Relaxed point defects in InAs (P63mc)

Each is one defect in a periodic cell, named by the atoms that it adds and removes. Nearby atoms may have rearranged, and its site needn't be the most stable one. Unless it was free, the lattice is the bulk crystal's, which may come from another functional.

One As vacancy (As23In24, charge -3), relaxed in r2SCAN+rVV10:
47
Lattice="8.5818 0 -7.0536 -4.2909 7.4321 -7.0536 4.2909 7.4321 7.0536" pbc="T T T"
In 6.047 9.13 -10.801
In 4.339 5.075 -10.603
As 2.221 8.694 -8.174
As 6.394 8.616 -8.025
As 4.303 4.936 -7.934
In 2.157 6.247 -7.113
In 0.073 9.858 -7.124
In 8.481 9.881 -7.072
In -2.137 6.182 -7.003
In 6.479 6.173 -7.013
In 4.28 9.827 -6.965
In 6.422 13.608 -6.982
In 8.439 2.206 -6.615
As 0.019 9.887 -4.459
As 4.312 2.51 -4.407
As 2.112 6.237 -4.426
As 6.589 6.154 -4.365
As -2.107 6.391 -4.351
As 8.599 9.992 -4.424
As 4.311 9.972 -4.329
As 6.533 13.935 -4.347
In 6.942 1.878 -3.963
In 4.324 5.032 -3.627
In 10.673 8.552 -3.605
In 6.481 8.66 -3.553
In 4.394 12.523 -3.553
In 2.158 1.287 -3.485
In -0.058 4.948 -3.481
In 2.141 8.71 -3.483
In 8.542 4.363 -3.418
As 10.679 8.604 -0.974
As 4.273 4.937 -0.942
As 6.408 8.631 -0.897
As -0.001 12.379 -0.896
As 4.295 12.368 -0.892
As 2.091 1.252 -0.834
As -0.044 4.712 -0.796
As 8.586 4.898 -0.78
As 2.082 8.593 -0.833
In 2.072 6.058 0.014
In 6.418 6.145 0.01
In 4.259 9.865 -0.018
In 8.556 9.867 -0.002
As 4.268 9.894 2.63
As 2.002 6.006 2.662
As 6.44 6.239 2.661
In 4.291 4.934 3.48

One As vacancy (As23In24, charge +1), relaxed in r2SCAN+rVV10:
47
Lattice="8.5818 0 -7.0536 -4.2909 7.4321 -7.0536 4.2909 7.4321 7.0536" pbc="T T T"
As 2.171 8.657 -8.131
As 6.382 8.702 -8.024
As 4.261 4.909 -7.945
In 6.419 6.185 -7.175
In 2.136 6.199 -7.099
In 8.54 9.903 -7.068
In 4.223 9.849 -7.043
In 8.504 2.339 -6.601
As 6.371 6.253 -4.513
As -0.04 9.929 -4.494
As 4.399 2.426 -4.366
As -2.128 6.127 -4.377
As 2.129 6.203 -4.431
As 8.587 9.853 -4.419
As 4.231 9.989 -4.415
As 6.486 13.656 -4.446
In 6.806 1.354 -3.804
In 4.285 4.94 -3.566
In -2.193 8.642 -3.626
In 2.097 8.673 -3.526
In 6.382 8.725 -3.538
In 8.571 12.33 -3.536
In 0.054 12.353 -3.489
In 4.308 12.479 -3.522
In 2.173 1.23 -3.432
In 0.052 4.899 -3.434
In 8.575 5.417 -3.434
As 8.541 4.927 -0.883
As 4.257 4.961 -0.924
As 2.093 8.653 -0.892
As 6.407 8.668 -0.901
As 0.001 12.382 -0.867
As 4.289 12.366 -0.894
As 2.076 1.247 -0.769
As 10.72 8.678 -0.828
As -0.019 4.794 -0.746
In 4.318 2.463 -0.103
In 2.095 6.168 -0.03
In 6.38 6.197 -0.022
In 10.702 6.171 -0.024
In 4.254 9.88 -0.019
In 2.164 13.595 0.025
In 8.536 9.878 0.053
As 2.248 6.214 2.621
As 6.433 6.215 2.626
As 4.356 9.895 2.626
In 2.213 8.705 3.565

One As vacancy (As23In24, charge -1), relaxed in r2SCAN+rVV10:
47
Lattice="8.5818 0 -7.0536 -4.2909 7.4321 -7.0536 4.2909 7.4321 7.0536" pbc="T T T"
As 6.362 8.7 -8.221
As 4.262 4.925 -7.984
As 2.229 8.68 -7.946
In 6.405 6.229 -7.171
In 2.134 6.181 -7.071
In 8.493 9.879 -7.135
In 4.341 2.46 -7.042
In 4.343 9.902 -6.973
In 8.804 2.23 -6.627
As 6.426 6.268 -4.503
As -0.046 9.943 -4.455
As 8.579 9.918 -4.45
As 4.347 2.546 -4.404
As -2.107 6.153 -4.378
As 2.05 6.233 -4.407
As 6.502 13.978 -4.353
As 4.296 10.002 -4.341
In -2.442 8.78 -4.02
In 2.221 1.228 -3.551
In 4.262 5.069 -3.613
In 8.526 12.434 -3.597
In 6.783 1.831 -3.514
In 8.259 4.551 -3.511
In 10.704 8.568 -3.507
In 2.099 8.717 -3.51
In 6.446 8.696 -3.504
In 4.38 12.534 -3.543
In 0.006 4.842 -3.411
As 2.248 1.163 -0.921
As 8.592 4.943 -0.859
As 4.259 4.98 -0.939
As 2.111 8.629 -0.862
As 6.479 8.631 -0.863
As 4.312 12.332 -0.905
As -0.021 12.399 -0.859
As 10.852 8.715 -0.815
As -0.023 4.758 -0.726
In 4.357 2.489 -0.055
In 6.422 6.135 0.001
In 4.302 9.85 -0.016
In 2.186 13.55 0.025
In 2.083 6.136 0.052
In 10.704 6.233 0.059
As 6.418 6.183 2.646
As 4.308 9.822 2.636
As 1.947 6.018 2.713
In 4.23 4.972 3.539

One As vacancy (As23In24, charge +2, atomic moments summing to 0.4 μB), relaxed in r2SCAN+rVV10:
47
Lattice="8.5818 0 -7.0536 -4.2909 7.4321 -7.0536 4.2909 7.4321 7.0536" pbc="T T T"
In 2.254 8.698 -10.624
As 2.132 8.645 -7.983
As 4.238 4.929 -7.941
As 6.383 8.69 -7.932
In 2.107 6.173 -7.053
In 6.365 6.183 -7.109
In 6.42 13.57 -7.054
In 4.219 9.877 -7.022
In 8.555 9.889 -7.044
As 6.394 6.238 -4.468
As 0.001 9.955 -4.453
As 4.36 2.489 -4.396
As -2.139 6.144 -4.403
As 2.146 6.22 -4.416
As 8.592 9.885 -4.412
As 4.274 9.972 -4.403
As 6.491 13.649 -4.431
In 2.199 1.235 -3.499
In 0.051 4.93 -3.511
In 4.286 4.975 -3.536
In -1.971 8.561 -3.469
In 2.143 8.691 -3.519
In 6.422 8.719 -3.524
In 0.07 12.389 -3.479
In 8.586 12.351 -3.516
In 4.325 12.453 -3.504
In 8.58 5.324 -3.424
As 8.538 4.93 -0.862
As 4.271 4.958 -0.906
As 10.625 8.618 -0.877
As 2.104 8.662 -0.887
As 6.401 8.667 -0.891
As -0.013 12.362 -0.866
As 4.274 12.362 -0.881
As 2.166 1.193 -0.842
As -0.026 4.96 -0.843
In -0.056 2.421 -0.301
In 4.303 2.495 -0.042
In 2.139 6.189 -0.023
In 6.386 6.202 -0.003
In 4.252 9.881 -0.003
In 8.51 9.91 0.033
In 2.133 13.567 0.015
As 2.228 6.171 2.616
As 6.461 6.208 2.633
As 4.335 9.888 2.644
In 2.174 8.665 3.517

One As vacancy (As23In24, charge -2, atomic moments summing to 0.5 μB), relaxed in r2SCAN+rVV10:
47
Lattice="8.5818 0 -7.0536 -4.2909 7.4321 -7.0536 4.2909 7.4321 7.0536" pbc="T T T"
In 5.929 8.749 -10.898
As 6.382 8.688 -8.09
As 4.282 4.929 -7.975
As 2.207 8.7 -7.947
In 2.154 6.201 -7.078
In 6.425 6.224 -7.115
In 0.008 9.879 -7.085
In 8.512 9.881 -7.085
In 4.351 2.45 -7.045
In 4.324 9.899 -6.939
In 8.689 2.356 -6.61
As 6.427 6.27 -4.457
As 4.494 2.482 -4.396
As -2.105 6.177 -4.425
As 2.108 6.223 -4.416
As -0.181 9.874 -4.427
As 8.589 9.922 -4.421
As 6.527 13.951 -4.357
As 4.264 10.008 -4.31
In 2.271 1.25 -3.57
In 8.294 4.56 -3.55
In 4.293 5 -3.598
In 8.569 12.438 -3.591
In 7.037 1.783 -3.533
In -0.001 4.888 -3.497
In 10.72 8.557 -3.535
In 2.038 8.719 -3.523
In 6.435 8.708 -3.5
In 4.387 12.544 -3.547
As 2.152 1.221 -0.934
As 4.264 4.95 -0.921
As 8.606 4.932 -0.868
As 2.111 8.632 -0.869
As 6.471 8.635 -0.857
As 10.83 8.695 -0.873
As -0.018 12.384 -0.884
As 4.308 12.366 -0.902
As -0.041 4.814 -0.837
In 2.073 6.124 0.014
In 6.436 6.123 -0.004
In 10.714 6.229 0.05
In 4.295 9.87 -0.027
In 2.159 13.604 -0.016
As 6.415 6.184 2.644
As 4.333 9.832 2.62
As 1.959 6.016 2.677
In 4.227 4.927 3.509

One As vacancy (As23In24, charge -4, atomic moments summing to 0.6 μB), relaxed in r2SCAN+rVV10:
47
Lattice="8.5818 0 -7.0536 -4.2909 7.4321 -7.0536 4.2909 7.4321 7.0536" pbc="T T T"
In 5.954 9.109 -10.793
In 4.336 5.045 -10.619
As 2.167 8.686 -8.067
As 6.376 8.622 -8.013
As 4.294 4.934 -7.947
In 2.148 6.232 -7.09
In 0 9.839 -7.076
In 8.484 9.875 -7.079
In -2.179 6.215 -7.028
In 6.468 6.179 -7.012
In 4.272 9.868 -6.979
In 6.376 13.61 -7.022
In 8.506 2.367 -6.458
As 4.362 2.487 -4.409
As 6.608 6.119 -4.363
As 2.166 6.237 -4.419
As -2.133 6.397 -4.379
As -0.041 9.871 -4.417
As 8.629 9.968 -4.423
As 6.497 13.833 -4.367
As 4.332 9.946 -4.339
In 6.944 1.689 -3.803
In 8.609 4.264 -3.605
In 4.355 4.996 -3.595
In 6.504 8.629 -3.556
In 2.191 1.296 -3.506
In -0.039 5.016 -3.52
In 2.141 8.726 -3.522
In 4.371 12.477 -3.545
As 2.04 1.276 -0.863
As -0.044 4.779 -0.861
As 4.262 4.927 -0.916
As 8.568 4.898 -0.897
As 2.093 8.62 -0.867
As 6.413 8.628 -0.892
As 10.762 8.658 -0.91
As -0.026 12.379 -0.91
As 4.271 12.384 -0.882
In 2.067 6.102 0.01
In 6.434 6.123 0.003
In 4.26 9.878 -0.011
In 8.582 9.858 -0.007
As 4.297 9.936 2.629
As 2.014 6.091 2.658
As 6.442 6.229 2.656
In 4.267 4.946 3.457
In 2.157 8.605 3.504

One In vacancy (As24In23, charge -3), loosely relaxed in r2SCAN+rVV10:
47
Lattice="8.5818 0 -7.0536 -4.2909 7.4321 -7.0536 4.2909 7.4321 7.0536" pbc="T T T"
In 4.33 4.992 -10.598
In 6.357 8.746 -10.58
As 4.29 4.919 -7.94
As 6.397 8.636 -7.918
As 2.082 8.66 -7.946
In 6.543 6.089 -7.123
In 2.136 6.161 -7.067
In -2.175 6.345 -7.099
In 8.542 9.92 -7.067
In 4.238 9.885 -7.03
As 8.637 2.488 -4.716
As 4.313 2.463 -4.421
As -2.094 6.233 -4.421
As 2.158 6.194 -4.411
As 6.497 6.185 -4.438
As 0 9.909 -4.437
As 4.314 9.925 -4.384
As 8.637 9.922 -4.414
As 6.466 13.669 -4.44
In 6.583 1.331 -3.563
In 8.629 4.832 -3.534
In 4.34 4.957 -3.54
In 2.148 8.682 -3.527
In 6.491 8.662 -3.541
In 4.331 12.433 -3.532
In 2.179 1.275 -3.372
In 0.013 4.971 -3.4
In 10.78 8.678 -3.401
As 4.248 4.935 -0.879
As 8.579 4.947 -0.873
As 2.096 8.62 -0.88
As 6.431 8.675 -0.893
As -0.019 12.408 -0.886
As 4.24 12.388 -0.884
As 1.755 1.428 -0.76
As -0.032 4.552 -0.799
As 11.04 8.854 -0.784
In 4.11 2.386 -0.064
In 10.702 6.337 -0.073
In 8.691 9.804 -0.057
In 1.975 6.082 -0.042
In 6.403 6.177 -0.014
In 4.248 9.886 0.014
As 2.141 6.219 2.634
As 6.457 6.241 2.646
As 4.326 9.927 2.636
In 4.304 4.966 3.505

One In vacancy (As24In23, charge -2, atomic moments summing to 0.6 μB), loosely relaxed in r2SCAN+rVV10:
47
Lattice="8.5818 0 -7.0536 -4.2909 7.4321 -7.0536 4.2909 7.4321 7.0536" pbc="T T T"
In 4.329 4.988 -10.598
In 6.333 8.734 -10.582
As 4.293 4.948 -7.941
As 6.404 8.641 -7.919
As 2.08 8.685 -7.936
In 4.395 2.436 -7.068
In 6.555 6.098 -7.119
In 2.133 6.18 -7.06
In -2.171 6.351 -7.095
In 8.563 9.915 -7.064
In 4.257 9.903 -7.018
As 8.625 2.491 -4.755
As 4.312 2.454 -4.398
As -2.095 6.226 -4.421
As 2.149 6.183 -4.408
As 6.491 6.179 -4.439
As -0.016 9.898 -4.434
As 4.311 9.921 -4.378
As 8.629 9.92 -4.41
As 6.464 13.671 -4.426
In 6.59 1.33 -3.546
In 8.611 4.82 -3.535
In 4.333 4.954 -3.543
In 2.139 8.67 -3.533
In 6.486 8.651 -3.543
In 4.321 12.427 -3.53
In 2.153 1.261 -3.374
In 0.004 4.964 -3.387
As 4.249 4.942 -0.886
As 8.587 4.965 -0.876
As 2.11 8.61 -0.889
As 6.463 8.67 -0.898
As -0.002 12.395 -0.897
As 4.242 12.402 -0.888
As 1.735 1.432 -0.764
As -0.036 4.524 -0.78
As 10.999 8.83 -0.823
In 4.111 2.409 -0.05
In 1.986 6.083 -0.036
In 6.413 6.184 -0.002
In 10.749 6.306 -0.04
In 4.272 9.894 -0.013
As 2.131 6.205 2.638
As 6.45 6.234 2.645
As 4.336 9.937 2.607
In 4.297 4.953 3.498
In 2.214 8.685 3.6

One interstitial As atom (As25In24, charge +1), loosely relaxed in r2SCAN+rVV10:
49
Lattice="8.5818 0 -7.0536 -4.2909 7.4321 -7.0536 4.2909 7.4321 7.0536" pbc="T T T"
In 2.176 8.54 -10.529
As 6.34 8.706 -8.027
As 4.281 4.872 -7.874
As 2.147 8.577 -7.915
In 8.098 2.618 -7.511
In 6.353 6.254 -7.05
In 8.522 9.841 -7.107
In 2.138 6.119 -7.005
In 0.085 9.883 -6.984
In 4.223 9.908 -7.041
In 6.41 13.49 -7.002
As 7.706 2.956 -4.834
As 8.597 9.89 -4.466
As -2.154 6.121 -4.404
As 2.263 6.165 -4.386
As 6.394 6.371 -4.41
As 4.381 9.998 -4.411
As 6.491 13.542 -4.372
As 4.281 2.413 -4.261
As 0.31 9.859 -4.342
In 0.056 5.017 -3.607
In -1.865 8.557 -3.57
In 10.665 8.571 -3.593
In 4.402 4.925 -3.489
In 8.509 5.127 -3.493
In 6.466 8.791 -3.453
In 0.1 12.336 -3.506
In 8.627 12.304 -3.45
In 2.081 1.336 -3.363
In 2.405 8.609 -3.439
In 4.305 12.426 -3.439
As -0.079 5.115 -0.997
As 10.437 8.479 -0.962
As 8.496 4.95 -0.86
As -0.032 12.327 -0.887
As 4.32 4.913 -0.842
As 2.123 8.589 -0.822
As 6.34 8.693 -0.826
As 4.241 12.371 -0.805
As 2.001 1.3 -0.572
In 2.14 6.075 0.016
In 2.063 13.574 0.049
In 6.394 6.237 0.097
In 4.2 9.885 0.097
In 8.462 9.861 0.154
As 1.502 2.763 1.638
As 2.199 6.078 2.639
As 4.231 9.914 2.745
As 6.472 6.29 2.761

One interstitial As atom (As25In24, charge +3), loosely relaxed in r2SCAN+rVV10:
49
Lattice="8.5818 0 -7.0536 -4.2909 7.4321 -7.0536 4.2909 7.4321 7.0536" pbc="T T T"
As 4.23 7.411 -12.506
As 4.268 4.909 -7.884
As 2.102 8.644 -7.885
As 6.435 8.671 -7.911
In 2.138 6.169 -7.069
In 6.372 6.203 -7.07
In 4.266 9.84 -7.072
As 8.632 2.429 -4.453
As 4.296 2.54 -4.435
As 6.413 6.235 -4.446
As -2.2 6.286 -4.44
As 2.159 6.263 -4.444
As 4.377 9.904 -4.449
As 8.638 9.869 -4.429
As 0.111 9.976 -4.424
As 6.565 13.69 -4.432
In 2.199 1.296 -3.517
In 0.153 4.906 -3.521
In 4.291 4.996 -3.517
In 8.563 5.115 -3.53
In 2.212 8.715 -3.505
In 6.502 8.692 -3.494
In 4.132 12.298 -3.498
In 6.361 1.359 -3.415
In -1.973 8.786 -3.444
In 8.643 12.251 -3.413
As 2.125 1.244 -0.88
As 4.237 4.935 -0.898
As 8.447 4.861 -0.929
As -0.057 5.031 -0.921
As 6.426 8.639 -0.88
As 10.709 8.615 -0.865
As 2.136 8.654 -0.888
As 4.333 12.319 -0.905
As -0.018 12.363 -0.868
In -0.033 2.567 -0.116
In 10.58 6.066 -0.13
In 2.214 13.582 -0.111
In 4.248 2.483 0.004
In 2.124 6.189 -0.026
In 6.353 6.172 -0.022
In 4.28 9.839 -0.006
In 8.563 9.844 0.003
In 0.012 9.887 0.003
As 2.183 6.165 2.616
As 6.456 6.269 2.611
As 4.308 9.903 2.629
In 4.342 4.995 3.542
In 2.185 8.644 3.535

One interstitial As atom (As25In24, charge -1), loosely relaxed in r2SCAN+rVV10:
49
Lattice="8.5818 0 -7.0536 -4.2909 7.4321 -7.0536 4.2909 7.4321 7.0536" pbc="T T T"
As 5.104 6.776 -11.823
In 2.264 8.591 -10.577
As 4.153 4.906 -7.892
As 2.083 8.601 -7.926
As 6.36 8.627 -7.902
In 6.313 6.142 -7.057
In 4.2 9.901 -7.075
In 8.515 9.874 -7.052
In 1.992 6.147 -6.957
In -0.047 9.856 -7.017
In 6.334 13.564 -6.976
In 8.546 2.431 -6.939
As -0.898 6.795 -4.79
As 4.422 2.503 -4.377
As 6.471 6.285 -4.426
As 4.29 9.938 -4.434
As 8.612 9.865 -4.405
As 0.104 10.095 -4.41
As 8.643 2.584 -4.312
As 2.291 6.152 -4.335
As 6.237 13.536 -4.35
In 2.165 8.668 -3.562
In 2.223 1.373 -3.528
In 4.438 4.966 -3.487
In 8.559 5.048 -3.513
In 6.43 8.734 -3.5
In 8.413 12.267 -3.462
In 4.099 12.37 -3.469
In 0.096 4.903 -3.421
In -1.999 8.787 -3.439
As -0.189 12.31 -0.979
As 2.086 1.267 -0.915
As 4.22 4.923 -0.861
As 8.476 4.962 -0.881
As 2.071 8.646 -0.913
As 6.367 8.671 -0.859
As -0.102 4.904 -0.816
As 10.692 8.627 -0.811
As 4.122 12.368 -0.847
In 1.896 13.624 -0.078
In 2.052 6.178 -0.017
In 6.334 6.184 0.026
In 4.194 9.891 0.004
In 8.532 9.871 0.052
As 2.096 6.27 2.621
As 4.311 9.913 2.642
As 6.39 6.337 2.653
In 4.263 5.099 3.464
In 2.197 8.692 3.601

One interstitial As atom (As25In24, charge -3), relaxed in r2SCAN+rVV10:
49
Lattice="8.5818 0 -7.0536 -4.2909 7.4321 -7.0536 4.2909 7.4321 7.0536" pbc="T T T"
As 4.214 7.4 -12.459
In 4.241 5.183 -10.767
In 2.339 8.555 -10.764
In 6.313 8.591 -10.733
As 4.279 4.988 -8.063
As 2.191 8.631 -8.065
As 6.39 8.638 -8.029
In 2.095 6.139 -7.16
In 0.063 9.874 -7.152
In 6.462 6.163 -7.133
In 4.268 9.944 -7.131
In 8.521 9.871 -7.129
In 8.593 2.328 -6.868
In -2.312 6.24 -6.856
In 6.488 13.684 -6.783
As 4.422 2.444 -4.496
As 2.349 6.122 -4.504
As 6.525 6.321 -4.468
As 4.178 9.833 -4.467
As -0.048 9.85 -4.498
As 8.571 10.041 -4.483
As 8.647 2.904 -4.239
As -1.779 6.024 -4.236
As 5.972 13.388 -4.159
In 2.292 1.176 -3.554
In 4.494 4.926 -3.579
In 2.081 8.567 -3.584
In 6.423 8.792 -3.569
In 0.343 4.87 -3.427
In 8.703 5.313 -3.423
In 3.921 12.17 -3.343
As 2.201 1.228 -0.936
As 4.311 4.956 -0.932
As 2.105 8.621 -0.928
As 6.389 8.685 -0.91
As 10.682 8.693 -0.931
As -0.071 12.341 -0.93
As 0.051 4.827 -0.81
As 8.642 5.066 -0.808
As 4.112 12.355 -0.745
In 8.559 9.96 -0.094
In 2.129 6.161 0.013
In 6.437 6.188 0.007
In 4.234 9.872 0.036
As 6.294 6.141 2.637
As 2.234 6.423 2.622
As 4.431 9.88 2.657
In 4.177 4.888 3.51
In 2.172 8.894 3.529

One interstitial As atom (As25In24, charge +2, atomic moments summing to 0.5 μB), loosely relaxed in r2SCAN+rVV10:
49
Lattice="8.5818 0 -7.0536 -4.2909 7.4321 -7.0536 4.2909 7.4321 7.0536" pbc="T T T"
As 4.257 7.386 -12.142
As 4.271 4.934 -7.903
As 2.112 8.656 -7.916
As 6.419 8.67 -7.945
In 2.11 6.17 -7.098
In 6.407 6.199 -7.078
In 4.264 9.892 -7.103
As 4.284 2.545 -4.452
As 2.138 6.236 -4.463
As 6.439 6.255 -4.451
As 4.353 9.882 -4.473
As 8.647 9.863 -4.462
As 0.125 9.983 -4.451
As 8.631 2.519 -4.43
As -2.091 6.219 -4.416
As 6.428 13.619 -4.4
In 4.3 5.016 -3.561
In 2.215 1.27 -3.498
In 6.362 1.349 -3.456
In 0.133 4.879 -3.496
In 8.571 5.089 -3.519
In 2.213 8.685 -3.527
In 6.501 8.711 -3.516
In -1.964 8.779 -3.49
In 4.116 12.279 -3.498
In 8.64 12.246 -3.442
As 2.131 1.23 -0.871
As 4.249 4.948 -0.931
As 8.501 4.927 -0.91
As -0.03 4.979 -0.893
As 10.697 8.644 -0.896
As 2.132 8.659 -0.904
As 6.415 8.655 -0.899
As 4.283 12.329 -0.897
As -0.031 12.372 -0.885
In -0.037 2.497 -0.068
In 10.647 6.145 -0.062
In 2.151 13.589 -0.061
In 4.258 2.491 -0.024
In 2.128 6.188 -0.029
In 6.369 6.178 -0.036
In -0.01 9.894 -0.04
In 4.271 9.857 0
In 8.554 9.865 -0.024
As 2.176 6.168 2.608
As 6.437 6.253 2.603
As 4.339 9.884 2.634
In 4.327 4.996 3.543
In 2.198 8.642 3.522

One interstitial As atom (As25In24, charge -2, atomic moments summing to 0.6 μB), relaxed in r2SCAN+rVV10:
49
Lattice="8.5818 0 -7.0536 -4.2909 7.4321 -7.0536 4.2909 7.4321 7.0536" pbc="T T T"
As 4.283 7.431 -12.436
In 4.258 5.147 -10.707
In 2.31 8.563 -10.712
As 4.276 4.991 -8.027
As 2.19 8.642 -8.036
As 6.407 8.658 -8.012
In 2.091 6.152 -7.143
In 6.447 6.182 -7.119
In 4.277 9.94 -7.114
In 8.541 9.882 -7.105
In 8.62 2.358 -6.954
In -2.253 6.246 -6.924
In 6.525 13.695 -6.817
As 4.422 2.463 -4.488
As 2.256 6.118 -4.484
As 6.465 6.332 -4.461
As 4.193 9.824 -4.458
As -0.02 9.881 -4.487
As 8.588 10.025 -4.46
As 8.633 2.825 -4.298
As -1.84 6.066 -4.271
As 6.027 13.405 -4.2
In 2.303 1.192 -3.568
In 4.423 4.945 -3.579
In -2.212 8.636 -3.641
In 2.089 8.572 -3.566
In 6.433 8.796 -3.552
In 0.256 4.806 -3.452
In 8.595 5.249 -3.422
In 3.953 12.188 -3.383
As 2.227 1.245 -0.952
As 4.307 4.972 -0.93
As 2.111 8.626 -0.915
As 6.409 8.686 -0.902
As 10.698 8.69 -0.922
As -0.04 12.351 -0.92
As 0.024 4.861 -0.837
As 8.657 5.051 -0.809
As 4.148 12.345 -0.777
In 4.357 2.473 -0.084
In 8.571 9.955 -0.078
In 2.124 6.161 0.003
In 6.445 6.188 0
In 4.247 9.867 0.028
As 6.306 6.16 2.631
As 2.159 6.332 2.628
As 4.406 9.825 2.649
In 4.186 4.918 3.515
In 2.161 8.802 3.524

One interstitial In atom (As24In25, charge +3), relaxed in r2SCAN+rVV10:
49
Lattice="8.5818 0 -7.0536 -4.2909 7.4321 -7.0536 4.2909 7.4321 7.0536" pbc="T T T"
In 4.437 7.527 -12.763
In 4.379 4.856 -10.486
As 4.306 4.887 -7.887
As 2.058 8.668 -7.89
As 6.393 8.68 -7.893
In 8.453 2.745 -7.168
In 4.226 9.871 -7.063
In 2.22 6.21 -7.038
In 6.379 6.21 -7.038
In -0.112 9.871 -7.007
In 8.56 9.884 -7.042
As 6.625 13.72 -4.459
As 4.258 2.503 -4.361
As 8.599 2.516 -4.405
As -2.106 6.207 -4.423
As 6.469 6.199 -4.418
As 2.261 6.276 -4.424
As 0.079 9.943 -4.397
As 4.387 9.93 -4.447
As 8.621 9.888 -4.419
In 0.197 4.978 -3.573
In 8.68 5.111 -3.559
In 4.308 12.385 -3.603
In 2.128 1.263 -3.475
In 4.351 4.97 -3.493
In 2.237 8.738 -3.511
In 6.5 8.671 -3.516
In 0.09 12.407 -3.526
In 6.389 1.339 -3.432
In -2.009 8.743 -3.43
As 0.005 5.161 -0.952
As 4.48 12.314 -0.975
As 4.251 4.898 -0.874
As 8.483 4.893 -0.939
As 6.425 8.623 -0.894
As 2.139 8.708 -0.892
As 10.698 8.668 -0.858
As 0.009 12.362 -0.887
As 2 1.174 -0.798
In 10.615 6.103 -0.13
In 2.321 13.412 -0.138
In 2.2 6.249 0.007
In 6.369 6.168 -0.008
In 4.302 9.854 -0.004
In 8.518 9.842 0.066
As 2.26 6.248 2.639
As 6.501 6.25 2.628
As 4.311 9.953 2.635
In 2.19 8.718 3.549

One interstitial In atom (As24In25, charge +1), relaxed in r2SCAN+rVV10:
49
Lattice="8.5818 0 -7.0536 -4.2909 7.4321 -7.0536 4.2909 7.4321 7.0536" pbc="T T T"
In 4.304 7.453 -12.855
In 4.36 4.935 -10.559
As 6.418 8.699 -7.952
As 4.317 4.935 -7.936
As 2.113 8.649 -7.943
In 2.19 6.188 -7.06
In 6.401 6.237 -7.056
In 4.247 9.858 -7.054
In -0.023 9.899 -7.048
In 8.573 9.888 -7.035
As 4.341 2.532 -4.412
As 8.646 2.584 -4.437
As -2.043 6.199 -4.428
As 2.227 6.244 -4.431
As 6.463 6.274 -4.429
As 4.344 9.914 -4.428
As 8.641 9.912 -4.401
As 0.099 9.95 -4.416
As 6.426 13.618 -4.391
In 0.127 4.981 -3.552
In 2.239 1.264 -3.503
In 6.467 1.307 -3.509
In 4.356 5.005 -3.523
In 8.596 5.064 -3.543
In -2.033 8.736 -3.523
In 2.222 8.697 -3.499
In 6.492 8.723 -3.491
In 0.028 12.402 -3.486
In 4.273 12.363 -3.531
As 2.123 1.224 -0.863
As 4.257 4.94 -0.888
As 8.424 4.878 -0.927
As 0.009 5.136 -0.93
As 6.446 8.641 -0.859
As 10.739 8.647 -0.855
As 2.154 8.687 -0.865
As 4.42 12.279 -0.911
As -0.021 12.375 -0.852
In -0.014 2.701 -0.115
In 10.535 6.067 -0.057
In 2.306 13.498 -0.105
In 2.177 6.225 0.043
In 6.363 6.174 0.045
In 8.584 9.887 0.009
In 4.306 9.848 0.059
As 2.198 6.232 2.673
As 6.45 6.215 2.676
As 4.374 9.928 2.685
In 2.217 8.706 3.553

In in place of one As atom (As23In25, charge -2), relaxed in r2SCAN+rVV10:
48
Lattice="8.5818 0 -7.0536 -4.2909 7.4321 -7.0536 4.2909 7.4321 7.0536" pbc="T T T"
In 4.34 5.018 -10.584
In 2.167 8.687 -10.532
As 4.281 4.94 -7.935
As 2.053 8.633 -7.88
As 6.435 8.609 -7.876
In 8.516 2.46 -7.107
In 4.246 9.876 -7.104
In 6.438 6.143 -6.987
In 2.119 6.159 -7.041
In -0.086 9.852 -6.99
In 8.552 9.894 -7.045
In 6.401 13.623 -6.991
As 4.289 2.464 -4.442
In 8.619 2.496 -4.436
As -2.091 6.217 -4.44
As 2.227 6.204 -4.407
As 6.479 6.23 -4.356
As 0.079 9.906 -4.361
As 4.33 9.913 -4.448
As 8.608 9.97 -4.412
As 6.419 13.618 -4.355
In 0.048 5.002 -3.595
In 4.356 4.923 -3.523
In 8.668 4.997 -3.494
In -2.087 8.693 -3.473
In 2.228 8.684 -3.531
In 6.465 8.708 -3.542
In 4.3 12.359 -3.533
As 2.1 1.224 -0.963
As -0.043 4.947 -0.981
As 10.675 8.625 -0.967
As 4.257 4.901 -0.875
As 2.115 8.639 -0.891
As 6.395 8.643 -0.894
As -0.048 12.377 -0.892
As 4.252 12.363 -0.885
As 8.563 4.967 -0.841
In 2.088 6.139 -0.02
In 6.397 6.154 0.016
In 4.252 9.882 0.001
In 8.559 9.871 -0.023
In 2.098 13.632 -0.021
As 6.451 6.195 2.648
As 2.184 6.281 2.612
As 4.323 9.947 2.624
In 4.289 4.976 3.509
In 2.176 8.729 3.479
In 6.464 8.682 3.478

In in place of one As atom (As23In25, charge -1, atomic moments summing to 0.6 μB), relaxed in r2SCAN+rVV10:
48
Lattice="8.5818 0 -7.0536 -4.2909 7.4321 -7.0536 4.2909 7.4321 7.0536" pbc="T T T"
In 4.372 4.999 -10.579
In 6.456 8.614 -10.492
In 2.092 8.663 -10.458
As 4.294 4.942 -7.937
As 6.448 8.607 -7.858
As 2.093 8.657 -7.842
In 8.495 2.436 -7.148
In 4.292 9.897 -7.059
In 2.134 6.149 -7.044
In 6.449 6.136 -6.99
In -0.085 9.876 -7.002
In 8.569 9.9 -7.049
In 6.425 13.636 -7.016
As 4.328 2.502 -4.454
In 8.628 2.5 -4.467
As -2.069 6.182 -4.457
As 2.208 6.216 -4.412
As 6.451 6.269 -4.363
As 0.011 9.901 -4.369
As 4.308 9.953 -4.415
As 8.61 9.964 -4.419
As 6.476 13.649 -4.377
In 2.2 1.246 -3.575
In 0.055 4.963 -3.598
In 4.343 4.966 -3.517
In 2.182 8.7 -3.528
In 6.457 8.739 -3.532
In 4.316 12.409 -3.528
In 8.563 5.001 -3.441
As 2.114 1.231 -0.964
As -0.04 4.932 -0.981
As 10.669 8.616 -1.006
As 4.261 4.917 -0.875
As 2.122 8.638 -0.887
As 6.41 8.647 -0.892
As -0.033 12.378 -0.896
As 4.266 12.373 -0.889
As 8.569 4.975 -0.808
In 2.081 6.136 -0.027
In 6.394 6.166 0.019
In 4.265 9.885 -0.015
In 8.575 9.873 -0.046
In 2.111 13.636 -0.036
As 2.135 6.198 2.61
As 6.448 6.198 2.648
As 4.34 9.906 2.61
In 2.168 8.672 3.436
In 4.283 4.97 3.513
